Relaxed structures: Pnma Ni2Ge(100) on P63/mmc Ru(10-11)

3 cells of Ni2Ge(100) on 6 of Ru(10-11), with [01-1] along [1-210]; the film is strained by +0.0% and −3.2% in the plane and +2.0% along its normal. The learned potential PET-MAD placed the film on the substrate, for up to three pairs of terminations. DFT then relaxed up to 6 Å on each side of the interface, with the rest of the substrate held and the rest of the film rigid, and the same atoms of each slab alone.

The interface (30 Ge, 60 Ni and 72 Ru atoms), relaxed in r2SCAN+rVV10:
162
Lattice="-8.0975 0 0 -2.6992 -9.7305 0 0 0 38.4" pbc="T T F"
Ru -8.099 -5.038 7.212
Ru -5.4 -5.038 7.212
Ru -2.7 -5.038 7.212
Ru -6.749 -0.173 7.212
Ru -4.05 -0.173 7.212
Ru -1.351 -0.173 7.212
Ru -9.447 -7.259 7.496
Ru -6.748 -7.259 7.496
Ru -4.049 -7.259 7.496
Ru -8.098 -2.393 7.496
Ru -5.398 -2.393 7.496
Ru -2.699 -2.393 7.496
Ru -8.1 -8.813 9.168
Ru -5.4 -8.813 9.168
Ru -2.701 -8.813 9.168
Ru -6.75 -3.947 9.168
Ru -4.051 -3.947 9.168
Ru -1.352 -3.947 9.168
Ru -8.098 -6.187 9.472
Ru -5.399 -6.187 9.472
Ru -2.7 -6.187 9.472
Ru -6.748 -1.321 9.472
Ru -4.049 -1.321 9.472
Ru -1.35 -1.321 9.472
Ru -9.448 -7.674 11.222
Ru -6.749 -7.674 11.222
Ru -4.049 -7.674 11.222
Ru -8.098 -2.808 11.222
Ru -5.399 -2.808 11.222
Ru -2.7 -2.808 11.222
Ru -9.448 -5.054 11.558
Ru -6.748 -5.054 11.558
Ru -4.049 -5.054 11.558
Ru -8.098 -0.189 11.558
Ru -5.399 -0.189 11.558
Ru -2.7 -0.189 11.558
Ru -6.739 -1.679 13.248
Ru -8.091 -6.547 13.28
Ru -5.396 -6.549 13.259
Ru -2.696 -6.548 13.259
Ru -4.049 -1.685 13.259
Ru -1.354 -1.673 13.258
Ru -9.45 -8.789 13.573
Ru -6.754 -8.8 13.597
Ru -4.054 -8.804 13.595
Ru -2.692 -3.95 13.582
Ru -8.099 -3.934 13.588
Ru -5.399 -3.936 13.586
Ru -9.424 -5.397 15.333
Ru -6.731 -5.383 15.311
Ru -4.032 -5.403 15.312
Ru -8.092 -0.547 15.291
Ru -5.408 -0.519 15.31
Ru -2.736 -0.555 15.364
Ru -6.743 -2.793 15.63
Ru -1.353 -2.778 15.648
Ru -8.093 -7.655 15.715
Ru -5.421 -7.66 15.652
Ru -2.658 -7.663 15.651
Ru -4.072 -2.804 15.68
Ru -4.071 -9.176 17.205
Ru -8.062 -4.302 17.302
Ru -2.661 -4.321 17.308
Ru -9.499 -9.191 17.356
Ru -6.732 -9.189 17.434
Ru -5.375 -4.316 17.39
Ru -3.992 -6.561 17.582
Ru -6.699 -6.529 17.602
Ru -8.162 -1.674 17.637
Ru -5.423 -1.682 17.578
Ru -2.72 -1.763 17.661
Ru -9.401 -6.528 17.841
Ni -6.824 -2.897 19.25
Ge -5.19 -8.149 19.285
Ni -3.147 -9.425 19.363
Ni -1.192 -3.851 19.405
Ni -5.247 -5.876 19.56
Ge -9.25 -8.321 19.695
Ge -3.194 -4.903 19.669
Ge -7.344 -5.038 19.84
Ge -4.735 -1.781 19.885
Ni -2.814 -0.563 19.914
Ni -7.248 -7.327 19.983
Ge -0.834 -1.789 20.222
Ni -3.237 -7.205 20.37
Ni -6.804 -0.826 20.589
Ni -5.186 -3.891 20.726
Ni -9.192 -5.998 21.046
Ni -2.847 -2.815 21.144
Ni -7.463 -9.389 21.259
Ni -3.886 -9.586 21.728
Ni -7.569 -3.191 21.668
Ni -5.755 -6.3 21.818
Ni -9.765 -8.413 22.046
Ni -3.469 -5.181 22.039
Ni -5.271 -1.954 22.299
Ge -7.731 -7.382 22.46
Ge -1.449 -4.179 22.524
Ge -3.193 -0.875 22.482
Ge -3.73 -7.397 22.676
Ge -7.291 -0.884 22.851
Ge -5.494 -4.187 22.954
Ni -5.753 -8.432 23.201
Ni -7.585 -5.211 23.224
Ni -1.231 -1.958 23.183
Ni -9.863 -6.391 23.674
Ni -3.47 -3.115 23.718
Ni -8.012 -9.578 23.757
Ni -3.38 -9.289 24.219
Ni -6.994 -2.824 24.221
Ni -5.137 -6.122 24.258
Ni -7.407 -7.239 24.863
Ni -1.109 -3.995 24.863
Ni -2.908 -0.752 24.863
Ge -9.474 -8.278 25.082
Ge -3.176 -5.035 25.082
Ge -4.975 -1.791 25.082
Ge -5.424 -8.278 25.493
Ge -7.224 -5.035 25.493
Ge -0.926 -1.791 25.493
Ni -3.358 -7.238 25.712
Ni -5.157 -3.994 25.712
Ni -6.957 -0.751 25.712
Ni -7.445 -9.338 26.318
Ni -9.244 -6.095 26.318
Ni -2.946 -2.851 26.318
Ni -3.894 -9.565 26.807
Ni -5.693 -6.322 26.807
Ni -7.493 -3.078 26.807
Ni -9.767 -8.43 27.38
Ni -3.469 -5.186 27.38
Ni -5.268 -1.943 27.38
Ge -7.716 -7.388 27.692
Ge -1.418 -4.145 27.692
Ge -3.217 -0.901 27.692
Ge -3.607 -7.359 28.112
Ge -5.406 -4.115 28.112
Ge -7.206 -0.872 28.112
Ni -5.683 -8.405 28.328
Ni -7.483 -5.161 28.328
Ni -1.185 -1.918 28.328
Ni -7.876 -9.561 28.844
Ni -9.676 -6.317 28.844
Ni -3.378 -3.074 28.844
Ni -3.43 -9.361 29.375
Ni -5.23 -6.117 29.375
Ni -7.029 -2.874 29.375
Ni -7.395 -7.186 29.976
Ni -1.097 -3.943 29.976
Ni -2.897 -0.699 29.976
Ni -3.297 -7.201 30.516
Ni -5.096 -3.957 30.516
Ni -6.896 -0.714 30.516
Ge -9.395 -8.23 30.828
Ge -5.358 -8.209 30.756
Ge -7.157 -4.966 30.756
Ge -3.097 -4.987 30.828
Ge -4.897 -1.743 30.828
Ge -0.859 -1.722 30.756
Ni -7.37 -9.25 31.238
Ni -9.169 -6.006 31.238
Ni -2.871 -2.763 31.238

The strained slab of Pnma Ni2Ge(100) alone (30 Ge and 60 Ni atoms), relaxed in r2SCAN+rVV10:
90
Lattice="-8.0975 0 0 -2.6992 -9.7305 0 0 0 25.6" pbc="T T F"
Ni -3.319 -9.26 6.819
Ni -5.117 -6.02 6.819
Ni -6.915 -2.775 6.818
Ge -7.159 -5.006 7.14
Ge -0.858 -1.762 7.135
Ge -5.361 -8.251 7.157
Ge -9.419 -8.215 7.302
Ge -3.119 -4.974 7.304
Ge -4.919 -1.73 7.303
Ni -7.351 -7.209 7.586
Ni -9.147 -3.966 7.584
Ni -2.847 -0.729 7.585
Ni -3.352 -7.197 8.081
Ni -5.152 -3.955 8.078
Ni -6.951 -0.709 8.076
Ni -7.479 -9.377 8.7
Ni -9.283 -6.133 8.702
Ni -2.985 -2.893 8.703
Ni -3.875 -9.602 9.239
Ni -5.673 -6.362 9.24
Ni -7.472 -3.117 9.239
Ni -9.763 -8.433 9.715
Ni -3.466 -5.19 9.718
Ni -5.265 -1.946 9.715
Ge -7.691 -7.388 9.98
Ge -1.391 -4.144 9.979
Ge -3.191 -0.902 9.98
Ge -5.506 -4.178 10.349
Ge -7.306 -0.934 10.347
Ge -3.706 -7.422 10.352
Ni -5.752 -8.458 10.712
Ni -7.551 -5.214 10.712
Ni -1.253 -1.97 10.712
Ni -8.003 -9.603 11.26
Ni -9.801 -6.36 11.261
Ni -3.504 -3.116 11.261
Ni -3.372 -9.337 11.76
Ni -5.172 -6.092 11.759
Ni -6.972 -2.849 11.759
Ni -7.413 -7.252 12.377
Ni -1.115 -4.009 12.377
Ni -2.915 -0.765 12.377
Ge -9.48 -8.291 12.596
Ge -3.182 -5.048 12.596
Ge -4.981 -1.804 12.596
Ge -5.431 -8.291 13.007
Ge -7.23 -5.048 13.007
Ge -0.932 -1.804 13.007
Ni -3.364 -7.251 13.226
Ni -5.164 -4.008 13.226
Ni -6.963 -0.764 13.226
Ni -7.451 -9.352 13.832
Ni -9.25 -6.108 13.832
Ni -2.952 -2.865 13.832
Ni -3.9 -9.579 14.321
Ni -5.7 -6.335 14.321
Ni -7.499 -3.091 14.321
Ni -9.773 -8.443 14.895
Ni -3.475 -5.2 14.895
Ni -5.275 -1.956 14.895
Ge -7.722 -7.402 15.206
Ge -1.424 -4.158 15.206
Ge -3.223 -0.915 15.206
Ge -3.613 -7.372 15.627
Ge -5.413 -4.129 15.627
Ge -7.212 -0.885 15.627
Ni -5.689 -8.418 15.842
Ni -7.489 -5.175 15.842
Ni -1.191 -1.931 15.842
Ni -7.883 -9.574 16.358
Ni -9.682 -6.331 16.358
Ni -3.384 -3.087 16.358
Ni -3.437 -9.374 16.89
Ni -5.236 -6.131 16.89
Ni -7.035 -2.887 16.89
Ni -7.402 -7.2 17.49
Ni -1.104 -3.956 17.49
Ni -2.903 -0.713 17.49
Ni -3.303 -7.214 18.03
Ni -5.103 -3.971 18.03
Ni -6.902 -0.727 18.03
Ge -9.401 -8.244 18.342
Ge -5.364 -8.223 18.27
Ge -7.164 -4.979 18.27
Ge -3.103 -5 18.342
Ge -4.903 -1.757 18.342
Ge -0.866 -1.736 18.27
Ni -7.376 -9.263 18.752
Ni -9.175 -6.02 18.752
Ni -2.877 -2.776 18.752
